Relaxed structures: amorphous Si88Ba12 oxynitride with 36% N

A learned potential made each cell by melting and quenching, and DFT then relaxed it at 0 K.

A cell of the glass, with its volume free (Ba5N22O40Si34), relaxed in r2SCAN+rVV10:
101
Lattice="11.221 0 0 0 11.221 0 0 0 11.221" pbc="T T T"
Si 9.617 4.234 0.032
O 11.18 4.736 0.101
Si 6.252 8.369 0.084
Si 3.177 4.301 0.213
O 5.805 9.947 0.212
O 9.319 10.497 0.401
Si 4.53 1.728 0.521
O 9.341 2.737 0.474
O 10.161 7.941 0.631
Si 4.513 10.672 0.829
O 9.014 5.433 0.992
N 3.413 2.793 1.135
Si 1.694 10.269 1.344
N 2.405 5.185 1.413
O 5.278 7.761 1.373
Si 3.634 8.095 1.398
Si 0.749 4.912 1.537
Ba 6.502 5.035 1.644
N 3.361 9.786 1.641
O 1.484 0.672 1.74
O 5.125 0.736 1.713
Ba 7.801 0.796 1.664
Si 9.694 6.796 1.68
O 0.76 3.259 1.982
Si 2.012 2.208 2.067
N 0.082 6.379 2.336
O 0.859 9.285 2.433
N 2.808 7.354 2.706
N 8.431 7.145 2.76
Si 1.146 7.707 2.926
Si 3.096 5.659 2.972
O 7.175 2.792 3.085
N 4.647 5.273 3.446
O 2.421 2.07 3.638
O 8.215 10.79 3.999
N 1.989 4.878 4.084
Si 8.596 7.357 4.327
O 0.999 7.984 4.54
Si 7.592 3.085 4.583
Si 2.543 3.329 4.649
O 9.002 3.962 4.627
Ba 10.854 10.582 4.579
Si 5 4.648 4.962
O 9.638 8.388 5.032
O 6.521 4.163 5.216
O 4.042 3.332 5.253
Si 7.731 0.099 5.412
Si 1.09 5.103 5.572
N 7.926 1.798 5.675
Si 9.152 4.995 5.842
N 10.727 5.7 5.833
N 8.34 6.512 5.751
N 1.365 3.343 5.889
O 6.315 10.803 6.016
Si 1.601 7.961 6.077
O 4.731 5.651 6.269
Si 10.086 7.308 6.335
O 10.635 1.694 6.377
N 2.034 6.329 6.369
N 2.914 9.016 6.39
O 1.48 0.365 6.592
O 8.904 10.997 6.597
Si 0.948 1.97 6.793
Si 9.102 1.408 6.93
N 0.154 8.435 6.902
O 3.964 0.223 7.041
Si 3.413 5.843 7.213
Si 2.609 10.559 7.227
O 8.664 4.38 7.268
Si 5.463 10.919 7.382
O 2.972 4.472 7.909
Si 3.799 8.63 7.901
O 5.301 9.34 7.871
O 9.673 7.16 7.984
O 1.477 2.245 8.318
Ba 7.149 6.631 8.373
N 3.822 7 8.39
O 6.072 0.742 8.492
N 9.062 1.94 8.494
Si 8.388 3.437 8.592
Si 10.84 8.215 8.555
O 6.718 3.373 8.685
Si 2.717 3.212 8.835
N 2.734 9.708 8.771
O 4.133 2.437 8.856
Si 5.7 2.196 9.159
O 0.9 7.778 9.429
O 9.97 9.247 9.459
O 8.87 4.468 9.79
Si 4.086 6.717 10.124
O 5.509 7.55 10.103
Si 1.937 8.891 10.122
O 2.179 3.657 10.278
Ba 10.84 0.916 10.376
N 4.404 5.181 10.718
O 5.787 2.255 10.831
O 3.853 0.465 10.925
N 7.802 8.192 10.864
N 3.058 7.822 10.983
Si 9.251 9.023 10.993
N 1.188 10.041 11.034

A cell of the glass, with its volume free (Ba4N22O39Si34), relaxed in r2SCAN+rVV10:
99
Lattice="11.2652 0 0 0 11.2652 0 0 0 11.2652" pbc="T T T"
O 8.951 9.861 0.131
Si 2.915 1.047 0.205
O 0.94 3.28 0.249
O 7.23 5.148 0.304
Si 5.548 10.638 0.256
Si 8.531 8.331 0.376
O 0.427 8.801 0.404
O 4.654 0.848 0.516
N 2.229 10.858 0.453
O 8.539 0.999 0.765
Si 6.99 3.66 0.827
O 10.991 0.009 1.132
Si 9.418 11.002 1.223
Si 2.217 3.732 1.267
N 7.132 7.704 1.283
Si 0.978 10.209 1.284
N 3.011 2.219 1.515
O 5.506 3.432 1.508
N 9.594 7.721 1.626
Si 4.685 2.021 1.847
Si 11.256 8.035 1.826
O 6.148 10.556 1.788
O 8.174 3.412 1.897
O 10.46 4.563 2.616
N 0.83 6.829 2.639
Si 8.198 7.4 2.61
O 9.137 10.551 2.721
N 2.012 4.368 2.763
N 0.839 9.303 2.761
Si 8.899 4.37 2.976
Si 0.625 5.221 3.129
Ba 4.758 6.09 3.116
N 8.015 5.855 3.249
N 5.172 1.41 3.303
Si 5.794 11.093 3.336
Si 1.694 8.044 3.645
N 3.346 8 3.795
O 7.985 8.465 3.826
Si 8.472 10.008 4.089
O 4.785 10.148 4.12
O 7.178 11.006 4.254
Ba 2.233 2.126 4.434
N 8.491 3.848 4.574
O 0.498 5.133 4.77
Si 7.696 5.379 4.894
O 10.107 1.87 5.022
Si 3.956 9.042 5.01
O 6.159 5.126 5.216
O 1.163 7.606 5.165
N 9.623 10.111 5.315
N 0.851 0.29 5.41
Si 10.497 0.396 5.625
Si 9.377 3.102 5.768
Ba 5.868 2.497 5.87
Si 1.071 6.176 5.889
O 8.725 6.169 5.892
O 5.157 8.203 5.872
N 2.985 9.752 6.137
Si 1.629 10.561 6.503
O 2.335 5.373 6.57
O 10.206 4.122 6.724
O 8.375 2.498 6.901
Si 9.808 5.673 7.017
O 11.221 6.443 7.04
Si 9.97 9.786 7.013
N 3.251 2.742 7.21
O 0.338 9.573 7.204
N 9.833 0.247 7.296
Si 5.572 8.326 7.421
Si 2.761 4.283 7.738
O 6.851 7.356 7.741
O 7.001 0.789 7.76
O 2.011 0.25 7.879
Si 8.585 1.189 7.873
O 9.151 8.721 7.928
O 6.095 9.783 7.89
Si 3.099 1.414 8.304
O 9.075 6.063 8.398
O 4.545 0.626 8.457
Si 8.251 7.469 8.545
O 4.386 8.013 8.484
O 3.857 5.061 8.707
Si 5.973 11.169 8.678
O 1.477 4.082 8.802
O 8.828 1.464 9.444
Ba 1.712 9.289 9.442
N 2.673 1.876 9.947
Si 4.439 7.993 10.139
Si 1.928 3.412 10.205
Si 3.758 5.663 10.235
N 7.967 7.557 10.223
N 6.62 0 10.284
O 2.958 7.147 10.305
Si 7.759 1.238 10.638
N 5.228 6.532 10.653
O 7.004 2.658 10.843
N 4.68 9.44 10.824
N 3.005 4.48 11.148
Si 6.806 6.659 11.199

A cell of the glass, with its volume free (Ba5N22O38Si33), relaxed in r2SCAN+rVV10:
98
Lattice="11.1658 0 0 0 11.1658 0 0 0 11.1658" pbc="T T T"
N 6.057 5.723 0.114
Si 11.043 6.767 0.118
O 7.012 10.452 0.079
Si 2.159 10.84 0.071
O 9.668 10.978 0.159
Si 6.072 4.069 0.427
O 0.167 5.263 0.465
O 3.626 10.5 0.776
O 5.8 8.242 0.93
O 5.276 1.318 0.977
O 9.372 3.394 1.324
N 1.037 10.315 1.267
Si 6.615 2.109 1.37
N 10.887 7.872 1.441
Si 6.704 9.507 1.364
Si 5.952 6.746 1.532
Si 10.644 10.969 1.481
Ba 1.747 3.044 1.556
Si 3.03 6.45 1.609
O 2.471 7.974 1.563
O 8.136 8.787 1.634
Si 4.548 0.144 1.809
O 6.025 3.573 1.992
Si 1.158 8.769 2.028
O 10.574 1.29 2.097
Si 9.207 2.215 2.346
O 4.538 6.428 2.276
Si 9.553 8.52 2.325
N 7.695 1.367 2.383
N 5.897 10.449 2.544
O 2.275 5.416 2.56
O 10.105 9.998 2.679
O 6.968 6.606 2.822
O 3.547 0.933 2.878
Si 6.88 0.31 3.65
O 9.338 7.551 3.573
O 1.316 8.78 3.657
O 9.388 2.63 3.944
O 0.829 3.136 4.054
Si 8.043 6.682 4.105
Ba 0.25 5.684 4.218
Si 3.832 0.584 4.48
O 3.557 10.135 4.481
N 8.12 10.912 4.536
N 5.532 0.99 4.645
N 8.669 5.274 4.602
Ba 4.547 5.211 4.793
Si 10.834 2.436 4.867
Si 2.406 9.056 4.894
N 11.002 0.765 5.228
Si 8.604 3.747 5.189
O 7.466 7.683 5.337
N 3.218 7.753 5.539
Si 9.479 10.996 5.452
N 2.715 1.178 5.666
N 7.177 3.148 5.658
N 9.771 9.314 5.941
Si 6.102 1.98 5.985
O 10.071 3.408 5.999
N 1.402 9.814 6.142
Si 1.231 0.364 6.195
O 0.603 7.328 6.279
N 2.415 5.301 6.425
O 4.717 2.711 6.531
Si 8.309 8.541 6.453
Si 2.237 6.949 6.643
Si 0.066 8.839 6.659
O 9.08 0.557 6.893
Si 3.449 1.859 7.128
O 6.434 0.922 7.224
O 7.367 9.667 7.255
Si 7.744 0.098 7.624
O 8.743 7.505 7.683
Ba 4.501 9.486 7.674
O 0.967 0.706 7.798
O 2.496 2.985 7.827
Si 2.604 4.576 7.909
N 3.618 0.634 8.237
N 2.415 7.582 8.312
N 11.001 8.765 8.396
N 3.881 5.394 8.8
Si 2.122 0.529 9.02
O 1.419 5.086 9.032
Si 9.58 8.009 8.993
O 8.087 0.33 9.199
Si 1.351 8.631 9.161
Si 2.42 6.321 9.573
N 2.104 10.003 9.705
O 8.671 9.027 9.845
Ba 9.98 3.735 10.1
O 9.869 6.81 10.092
Si 4.482 5.276 10.353
O 1.147 7.445 10.38
Si 8.401 10.5 10.422
N 1.814 1.202 10.583
O 4.659 3.721 10.83
O 7.125 2.884 11.128
N 3.213 6.104 11.107

A cell of the glass, with its volume free (Ba4N22O39Si34), relaxed in r2SCAN+rVV10:
99
Lattice="11.1487 0 0 0 11.1487 0 0 0 11.1487" pbc="T T T"
N 1.573 5.252 0.007
Si 7.53 7.567 0.114
N 2.36 0.065 0.327
O 10.61 3.431 0.261
Ba 3.822 9.114 0.359
Si 10.538 1.74 0.529
N 6.583 6.213 0.479
O 5.221 4.265 0.829
O 9.168 7.434 0.782
O 7.09 8.987 0.931
N 8.996 1.296 1.029
O 7.817 3.683 1.086
Si 6.681 4.746 1.468
Si 1.644 5.143 1.709
Si 1.985 0.498 1.926
N 0.465 1.337 1.884
Si 8.525 2.518 2.044
O 0.134 8.297 2.05
O 0.156 5.735 2.106
O 2.987 5.927 2.262
Si 9.811 7.701 2.303
O 1.513 3.681 2.364
Si 7.444 9.166 2.561
O 1.822 10.121 2.742
O 3.106 1.115 2.855
Si 0.364 2.644 2.937
N 9.902 3.367 2.856
N 9.079 9.139 2.986
N 6.888 4.915 3.146
O 4.245 8.307 3.072
Si 10.263 5.022 3.174
N 9.206 6.375 3.208
N 7.365 2.048 3.31
N 6.798 7.735 3.281
Si 0.975 8.885 3.318
N 6.408 10.249 3.435
Si 3.32 6.949 3.487
O 1.887 7.62 3.725
Si 7.585 6.336 3.801
Si 5.613 8.706 3.971
Si 6.767 3.47 4.131
Si 7.236 0.545 4.216
O 5.164 3.523 4.388
O 0.786 2.263 4.498
O 11.094 4.874 4.541
O 2.729 4.141 4.584
Si 9.547 9.553 4.627
N 0.1 9.133 4.784
N 4.117 6.298 4.86
Ba 3.497 11.019 4.917
N 8.666 11.071 5.001
Si 4.182 4.583 5.134
O 6.209 1.037 5.425
Si 1.79 3.146 5.409
O 7.554 6.27 5.397
O 7.625 3.705 5.489
O 5.219 8.674 5.524
O 8.811 8.835 5.941
O 2.855 2.087 6.125
Si 11.034 5.229 6.139
O 0.61 6.659 6.15
Si 4.071 7.572 6.141
Si 1.025 8.221 6.161
N 2.69 8.485 6.176
Si 8.033 5.055 6.396
Si 8.412 10.291 6.63
N 1.075 4.009 6.686
N 4.456 4.177 6.822
N 9.595 4.953 6.878
Si 6.414 0.993 7.085
O 6.87 10.535 7.222
Si 3.878 2.621 7.324
O 4.775 6.804 7.418
Ba 9.936 2.218 7.528
O 4.867 1.357 7.578
O 6.94 5.178 7.585
O 0.368 8.681 7.569
O 9.446 10.809 7.706
Si 5.356 5.311 7.789
O 7.466 1.857 7.864
Si 1.746 4.102 8.251
O 2.824 2.887 8.544
O 2.425 5.511 8.668
O 0.417 3.878 9.14
Si 0.933 8.823 9.069
O 1.486 10.38 9.057
O 5.22 4.902 9.355
N 8.094 7.832 9.737
N 2.062 7.923 9.873
O 10.664 8.668 9.965
Ba 8.484 10.801 10.027
O 10.29 5.926 10.135
Si 2.429 6.34 10.092
N 10.972 1.007 10.219
Si 9.656 7.418 10.159
Si 1.246 0.216 10.296
Si 0.074 4.628 10.542
O 3.926 6.465 10.835
Si 5.192 5.46 10.857

A cell of the glass, with its volume free (Ba5N22O40Si34), relaxed in r2SCAN+rVV10:
101
Lattice="11.0328 0 0 0 11.0328 0 0 0 11.0328" pbc="T T T"
Si 6.129 9.081 0.01
O 6.164 10.799 0.252
Si 0.989 3.114 0.418
O 8.014 3.749 0.35
O 0.72 6.544 0.414
Si 10.114 6.689 0.375
O 4.652 8.39 0.426
O 8.964 1.257 0.537
Si 4.663 0.76 0.833
N 10.603 10.276 0.943
N 3.135 0.156 0.969
O 4.038 3.852 1.207
N 0.761 1.663 1.254
O 7.105 8.784 1.28
Si 10.292 0.86 1.41
O 1.509 4.297 1.436
N 3.162 6.467 1.738
Si 1.525 6.954 1.785
Si 4.526 7.517 1.839
O 1.379 8.553 1.798
O 5.727 6.405 1.903
Si 8.036 3.502 1.972
N 9.623 6.593 1.98
Si 2.107 0.825 2.106
Si 2.977 4.705 2.101
O 7.309 2.133 2.308
Si 0.288 9.618 2.32
O 5.222 0.877 2.369
N 9.685 3.58 2.535
N 7.655 4.908 2.828
O 5.072 8.658 2.937
Si 6.705 9.01 2.87
Si 9.369 5.195 3.021
O 1.278 10.712 3.039
N 9.838 0.873 3.062
O 2.775 1.845 3.212
Si 6.664 6.177 3.244
Si 6.535 1.091 3.278
O 1.093 6.518 3.288
Si 9.253 7.564 3.387
N 10.003 9.134 3.411
N 7.343 10.543 3.406
N 7.529 7.69 3.596
Si 10.104 2.464 3.813
N 2.79 4.498 3.801
Si 9.056 10.607 3.854
O 0.611 2.871 3.975
Si 2.177 2.927 4.324
N 9.627 6.173 4.393
O 5.726 5.79 4.481
Si 2.103 5.965 4.513
O 6.387 1.867 4.681
N 9.271 2.492 5.226
N 3.045 7.149 5.158
O 9.208 10.749 5.485
O 0.945 5.543 5.638
Ba 1.13 9.107 5.71
O 4.91 3.671 5.86
Si 5.706 5.101 5.94
Si 10.445 6.136 5.88
O 4.684 0.71 5.994
Si 5.502 2.121 6.039
N 2.357 2.572 5.971
Si 9.622 1.224 6.176
O 7.201 4.714 6.449
O 10.36 7.613 6.484
O 4.48 9.055 6.549
O 0.166 0.888 6.565
Si 1.756 1.18 6.574
Si 3.839 7.501 6.597
O 9.859 5.036 6.919
O 4.961 6.221 6.898
Si 4.183 10.619 7.097
N 2.479 10.859 7.149
Si 8.367 5.06 7.55
O 8.819 1.223 7.594
N 6.149 2.197 7.626
Ba 8.327 8.879 7.747
Ba 2.399 4.802 7.876
O 2.858 7.453 7.892
O 7.947 6.444 8.198
Si 7.738 2.234 8.282
N 4.816 10.876 8.629
N 8.427 3.76 8.738
Si 5.538 1.268 9.058
O 10.975 9.789 9.211
N 7.173 1.422 9.642
O 4.283 4.423 9.588
O 6.522 8.471 9.665
Ba 2.477 9.541 9.717
Ba 6.281 5.914 10.029
O 8.548 10.191 10.22
Si 9.189 4.015 10.265
O 2.231 3.055 10.369
O 9.467 5.6 10.415
Si 10.08 9.612 10.491
N 4.778 1.904 10.564
O 10.659 3.367 10.563
Si 3.862 3.326 10.662
O 9.702 8.059 10.72
Si 7.79 0.457 10.772

A cell of the glass, with its volume free (Ba5N22O40Si34), relaxed in r2SCAN+rVV10:
101
Lattice="11.0849 0 0 0 11.0849 0 0 0 11.0849" pbc="T T T"
Si 6.705 4.956 0.198
N 3.291 7.783 0.171
N 0.55 9.454 0.513
N 3.434 10.26 0.494
O 9.832 3.225 0.598
Si 8.393 2.571 0.692
O 5.677 5.977 0.862
Si 0.167 3.908 0.955
Si 4.872 7.408 0.982
Si 2.222 8.983 1.011
Si 3.398 0.823 1.209
O 7.405 3.836 1.312
Ba 6.488 10.549 1.409
O 11.049 5.356 1.582
O 9.052 9.592 1.609
O 8.049 1.465 1.818
Si 10.582 10.08 1.859
O 1.026 3.004 1.984
N 10.525 0.734 2.109
O 2.094 0.63 2.214
N 4.704 1.241 2.246
N 5.128 7.97 2.506
N 2.25 8.322 2.627
Si 0.849 1.509 2.659
N 8.576 5.819 2.74
Si 8.082 4.285 2.947
Si 10.235 5.863 2.889
Si 9.214 1.375 3.003
O 10.677 7.404 3.013
N 9.286 3.073 3.4
Si 3.828 8.575 3.356
O 0.138 9.688 3.364
O 3.868 10.16 3.497
Si 0.859 8.225 3.631
Si 4.813 0.352 3.766
Ba 3.924 3.582 3.769
O 6.766 3.999 3.847
Ba 7.875 8.345 3.878
O 8.819 0.496 4.265
N 0.615 2.015 4.267
N 10.884 5.092 4.321
N 6.321 10.844 4.278
Si 10.621 3.407 4.5
O 3.868 1.229 4.814
O 3.761 8.008 4.857
N 1.132 7.37 5.171
Si 7.489 0.463 5.304
Si 7.078 3.604 5.461
Si 10.766 6.357 5.587
N 9.259 7.134 5.692
N 6.995 1.99 5.813
Si 2.75 7.342 5.894
Si 0.514 1.562 5.967
N 5.541 3.981 6.148
N 8.361 4.552 6.131
O 3.618 5.902 6.118
O 6.447 6.518 6.11
N 10.56 2.922 6.172
Si 3.413 0.748 6.365
O 2.05 1.645 6.478
Si 8.069 6.242 6.487
O 3.052 10.245 6.47
O 10.899 0.21 6.552
O 8.264 10.658 6.553
Si 5.167 5.573 6.673
Si 9.801 4.118 7.05
O 10.865 5.434 6.997
O 4.824 1.074 7.074
Si 5.645 2.486 7.2
O 2.68 8.001 7.358
Si 9.597 10.957 7.554
Si 2.836 9.62 8.015
O 8.149 6.364 8.138
O 9.272 1.34 8.193
O 6.882 2.519 8.263
O 4.518 3.135 8.283
O 5.16 5.685 8.298
O 2.862 0.184 8.584
N 9.261 3.924 8.693
Si 8.347 2.449 8.836
O 1.887 2.665 8.932
O 4.224 9.251 8.896
N 9.991 9.932 8.878
O 1.554 9.241 9.089
Si 4.734 4.39 9.251
Si 8.992 5.52 9.287
Ba 1.577 6.449 9.303
Si 2.131 1.191 9.574
O 10.197 6.423 9.77
Si 0.319 10.063 9.823
O 0.71 0.545 10.011
O 6.009 4.01 10.236
N 3.435 4.735 10.196
Si 2.471 3.416 10.296
Ba 8.554 8.357 10.322
O 7.994 1.983 10.381
Si 4.145 9.098 10.478
O 7.979 5.635 10.603
O 1.029 4.099 10.738
N 2.948 1.859 10.982
O 5.657 8.488 10.952
